Relaxed structures: Pt3In2 with Cu on 5 of 12 Pt sites and Pb on 2 of 8 In sites

The cell and atoms relaxed within their starting symmetry. The learned potential PET-MAD chose the sites of any additives.

The crystal (Cu5In6Pb2Pt7), relaxed in r2SCAN:
20
Lattice="5.6274 0.0036 -0.005 -2.8104 4.6645 0.0232 -0.0125 0.0594 14.1359" pbc="T T T"
Cu -0.008 1.441 1.166
In 2.839 1.46 1.254
Pt -1.412 3.822 1.311
Pt 1.424 3.785 1.337
In -0.007 2.992 3.523
In 2.811 4.614 3.528
Pt -1.418 3.789 5.703
Pt 1.414 3.782 5.702
Cu -0.005 1.417 5.923
In 2.82 1.445 5.856
Cu 2.815 3.325 7.972
In 0 3.289 8.141
Pt 1.392 0.951 8.237
Pt 4.234 0.953 8.302
Pb 0.029 0.122 10.63
Pb 2.768 1.751 10.637
Pt 4.217 0.926 12.941
Cu 1.333 0.874 13.115
In -0.002 3.25 13.053
Cu 2.799 3.285 13.21
